Relaxed structures: amorphous SiO2/HfO2 with an oxide layer of 50% Pr and 50% Sr

Each slab has the added oxide between SiO2 below and HfO2 above. Learned potentials melted, quenched and relaxed it. DFT then relaxed only its middle, for up to 12 steps.

A slab (Hf24O106Pr4Si24Sr4), relaxed in r2SCAN:
162
Lattice="10.5 0 0 0 10.5 0 0 0 29" pbc="T T F"
O 7.371 4.934 5.205
O 4.651 5.591 5.177
O 9.384 2.866 5.447
O 2.756 3.813 5.413
O 6.246 7.569 5.392
O 1.428 1.684 5.452
O 9.777 0.232 5.716
Si 6.162 5.963 5.694
O 4.251 1.66 5.879
Si 10.389 1.69 6.021
Si 8.045 3.649 6.033
Si 3.29 5.213 5.996
O 2.093 6.323 6.008
O 6.211 10.37 6.018
Si 2.782 2.344 6.101
O 6.855 2.518 6.057
O 8.3 8.687 6.165
Si 6.706 8.83 6.338
O 0.492 8.458 6.355
Si 5.757 1.38 6.492
Si 9.676 9.382 6.6
Si 1.117 7.121 7.046
O 6.214 5.723 7.299
O 8.59 4.231 7.473
O 3.717 4.89 7.526
O 10.267 6.33 7.532
O 10.495 1.789 7.652
O 2.528 2.356 7.72
O 6.161 8.542 7.835
O 5.701 1.542 8.105
O 9.468 9.701 8.171
O 0.676 4.146 8.337
Si 9.78 4.975 8.299
Si 5.046 5.304 8.331
O 2.06 7.514 8.318
Si 1.121 2.605 8.494
O 5.567 4.061 9.211
O 4.902 6.639 9.251
Si 5.748 8.043 9.291
Si 5.489 2.447 9.412
Si 9.674 10.159 9.691
O 9.202 5.175 9.805
Si 2.038 6.811 9.85
O 0.788 10.147 9.886
O 1.372 2.153 10.026
O 2.69 5.386 10.029
O 4.867 9.187 10.012
O 4.095 2.102 10.186
O 9.02 0.985 10.269
O 6.953 7.627 10.257
O 0.532 6.823 10.485
O 9.212 8.888 10.557
Si 1.524 0.724 10.799
O 6.353 2.21 10.829
O 2.83 7.809 10.908
Si 9.864 5.922 11.106
O 2.925 10.495 11.128
Si 3.746 9.113 11.189
Si 8.044 8.171 11.324
Sr 4.37 5.434 11.589
Si 4.853 2.028 11.65
O 8.705 6.791 11.905
O 0.911 1.1 12.281
O 10.273 4.898 12.299
O 7.337 9.208 12.327
Pr 8.499 1.711 12.397
O 4.957 0.701 12.495
O 4.368 3.223 12.592
O 4.39 8.674 12.637
O 1.038 8.973 13.052
O 7.363 3.93 13.354
O 2.746 5.421 13.414
Si 0.632 10.436 13.522
Hf 5.984 9.863 13.571
Pr 1.71 3.418 13.744
O 9.569 0.132 13.807
Pr 2.536 7.571 13.931
O 9.814 2.89 14.018
Hf 9.043 4.774 13.955
O 6.885 1.02 14.254
O 1.629 0.457 14.708
Pr 5.669 3.038 14.781
O 6.601 8.39 14.931
O 8.611 6.451 14.977
O 3.325 2.525 15.291
O 4.435 9.724 15.315
O 0.247 4.811 15.361
O 4.37 7.153 15.642
Sr 8.91 1.246 15.868
Si 5.302 8.452 15.944
Hf 3.134 0.755 16.086
O 1.75 6.864 16.108
O 7.274 3.188 16.363
Hf 8.032 7.55 16.466
Si 0.616 5.78 16.581
O 8.902 9.306 17.013
O 4.861 4.565 17.06
Hf 3.491 6.013 17.079
O 6.094 8.469 17.318
O 4.711 0.988 17.437
O 1.773 0.473 17.483
O 9.988 6.529 17.487
O 1.671 4.923 17.605
O 7.345 6.022 17.56
Hf 6.637 4.155 17.926
O 8.765 1.161 18.308
O 3.597 7.32 18.419
O 8.764 4.002 18.492
Hf 8.681 9.749 18.926
O 8.255 7.843 19.198
Hf 5.112 1.129 19.32
O 3.057 2.384 19.302
O 6.566 2.566 19.311
Hf 8.771 5.929 19.27
Hf 1.709 0.864 19.382
Hf 1.792 3.995 19.445
Sr 1.535 7.665 19.515
Sr 5.712 7.672 19.552
O 0.335 2.433 19.655
Hf 8.754 2.48 19.668
O 0.049 9.988 19.848
O 6.774 10.276 19.818
O 3.442 10.325 19.939
O 3.257 5.084 19.982
O 6.991 5.233 19.957
O 0.113 5.267 19.977
O 1.702 1.177 21.581
O 5.197 1.175 21.575
O 8.706 1.178 21.573
O 1.703 6.425 21.577
O 5.2 6.426 21.577
O 8.703 6.429 21.575
O 1.701 3.903 21.771
O 5.198 3.905 21.766
O 8.699 3.907 21.767
O 1.703 9.152 21.769
O 5.199 9.154 21.773
O 8.702 9.158 21.769
Hf 3.449 5.024 22.062
Hf 6.949 5.024 22.06
Hf 10.45 5.023 22.06
Hf 3.45 10.273 22.066
Hf 6.95 10.272 22.06
Hf 10.454 10.274 22.062
Hf 1.7 2.439 23.162
Hf 5.198 2.438 23.156
Hf 8.7 2.437 23.155
Hf 1.7 7.688 23.16
Hf 5.2 7.687 23.161
Hf 8.701 7.69 23.157
O 3.451 1.15 23.535
O 6.951 1.148 23.526
O 10.45 1.149 23.532
O 3.45 6.398 23.532
O 6.952 6.399 23.529
O 10.451 6.4 23.529
O 3.45 3.591 23.588
O 6.947 3.588 23.582
O 10.448 3.59 23.586
O 3.449 8.84 23.593
O 6.951 8.839 23.586
O 10.451 8.841 23.587

A slab (Hf24O106Pr4Si24Sr4), relaxed in r2SCAN:
162
Lattice="10.5 0 0 0 10.5 0 0 0 30" pbc="T T F"
O 0.847 8.879 5.433
O 0.932 1.259 5.648
O 0.265 6.257 5.76
O 2.784 7.264 5.775
Si 1.23 7.497 6.203
Si 0.783 10.255 6.284
O 1.045 3.868 6.353
O 8.918 4.305 6.422
O 5.348 8.243 6.385
O 4.71 5.647 6.513
Si 4.135 7.156 6.632
Si 10.377 4.962 6.666
Si 1.398 2.364 6.777
O 9.794 10.191 6.88
O 8.168 1.87 7.003
O 2.973 2.084 7.079
O 4.761 0.127 7.169
O 6.418 3.913 7.2
O 2.071 10.156 7.302
Si 7.937 3.423 7.377
O 7.31 9.97 7.385
Si 5.804 9.42 7.453
Si 8.584 0.428 7.627
Si 3.33 0.616 7.708
Si 5.347 4.935 7.828
O 1.03 7.616 7.832
O 0.608 2.029 8.158
O 10.328 5.417 8.229
O 3.703 7.353 8.191
O 4.253 4.157 8.738
O 5.888 6.121 8.85
O 8.192 3.64 8.95
Si 0.256 6.779 8.997
O 5.713 8.797 8.957
O 9.165 0.664 9.149
Si 4.938 7.411 9.247
O 3.46 0.611 9.316
Si 10.442 1.548 9.565
O 9.626 7.449 9.925
O 1.57 6.469 9.981
Si 3.879 3.784 10.279
O 1.034 0.697 10.399
O 2.609 2.775 10.437
Si 8.736 3.772 10.458
Si 2.609 1.145 10.602
O 10.021 2.76 10.55
O 4.183 7.481 10.654
O 5.168 2.98 10.802
O 9.34 5.164 10.93
Si 2.801 6.581 11.019
O 3.437 5.088 11.136
Si 9.123 6.751 11.396
O 7.637 3.391 11.544
Sr 5.11 9.692 11.679
O 3.111 0.485 11.932
Si 6.207 2.845 12.048
O 7.735 7.159 11.974
O 6.401 1.271 12.344
O 2.371 7.388 12.325
O 10.344 6.831 12.48
O 8.915 0.289 12.581
Sr 0.712 0.018 13.018
O 5.579 3.678 13.234
Sr 0.431 3.866 13.192
Si 7.514 0.37 13.294
Si 1.15 7.102 13.429
O 6.57 9.55 13.441
O 1.568 5.761 14.194
O 0.94 8.447 14.262
O 1.105 1.915 14.358
O 4.872 6.045 14.402
Si 5.55 4.592 14.601
Pr 7.024 7.475 14.639
O 7.605 1.178 14.739
O 7.133 4.929 14.868
O 9.571 3.97 15.05
O 8.323 9.322 15.54
O 4.699 3.776 15.691
Si 8.507 4.91 15.809
O 8.962 6.473 15.818
Si 7.627 0.198 16.068
Sr 3.402 1.74 16.063
Pr 3.038 5.588 16.106
Pr 10.403 2.175 16.324
Pr 10.397 8.557 16.395
O 6.197 0.072 16.789
O 1.863 3.611 16.842
O 6.284 7.268 16.756
O 1.377 0.208 16.859
O 1.618 7.178 17.009
O 8.086 4.136 17.191
O 8.559 0.775 17.286
O 3.115 1.857 18.537
O 5.547 5.383 18.622
O 2.956 5.494 18.611
Hf 6.6 7.267 18.625
O 0.458 2.039 18.715
O 0.304 8.96 18.709
Hf 6.837 0.09 18.795
Hf 1.787 0.185 18.847
O 6.045 2.066 18.788
O 0.437 5.333 18.787
O 2.807 8.927 18.788
O 5.502 9.029 18.792
Hf 1.837 3.704 18.878
Hf 6.936 3.951 18.863
Hf 1.671 7.164 19.001
O 8.056 8.708 18.966
O 7.993 5.902 19.384
O 8.523 3.484 20.026
O 8.466 0.429 20.093
Hf 4.446 1.947 20.189
Hf 9.564 9.122 20.222
Hf 9.752 1.947 20.304
Hf 9.65 5.305 20.252
Hf 4.311 5.462 20.253
Hf 4.201 8.959 20.294
O 3.244 3.658 20.373
O 3.216 0.279 20.463
O 3.072 7.148 20.543
O 0.107 7.217 20.625
O 0.474 0.179 20.661
O 5.75 0.231 20.669
O 0.503 3.671 20.747
O 5.76 3.798 20.711
O 5.645 7.182 20.652
O 4.543 1.965 22.362
O 9.79 1.963 22.358
O 4.538 5.456 22.364
O 9.788 5.456 22.366
O 4.542 8.955 22.365
O 9.79 8.953 22.364
O 1.816 1.959 22.559
O 7.067 1.958 22.554
O 1.814 5.458 22.567
O 7.065 5.457 22.561
O 1.816 8.956 22.562
O 7.066 8.957 22.559
Hf 0.704 0.208 22.846
Hf 5.954 0.208 22.848
Hf 5.95 3.707 22.847
Hf 5.951 7.205 22.848
Hf 0.701 3.707 22.851
Hf 0.701 7.207 22.854
Hf 3.288 1.958 23.946
Hf 8.538 1.958 23.943
Hf 8.536 5.456 23.949
Hf 3.287 8.956 23.949
Hf 8.536 8.956 23.947
Hf 3.287 5.456 23.951
O 4.581 0.209 24.318
O 9.83 0.21 24.313
O 4.579 3.707 24.32
O 9.83 3.706 24.323
O 4.578 7.206 24.319
O 9.828 7.207 24.324
O 2.141 0.208 24.372
O 7.391 0.209 24.372
O 2.138 3.706 24.378
O 7.388 3.706 24.372
O 2.138 7.209 24.382
O 7.388 7.208 24.375
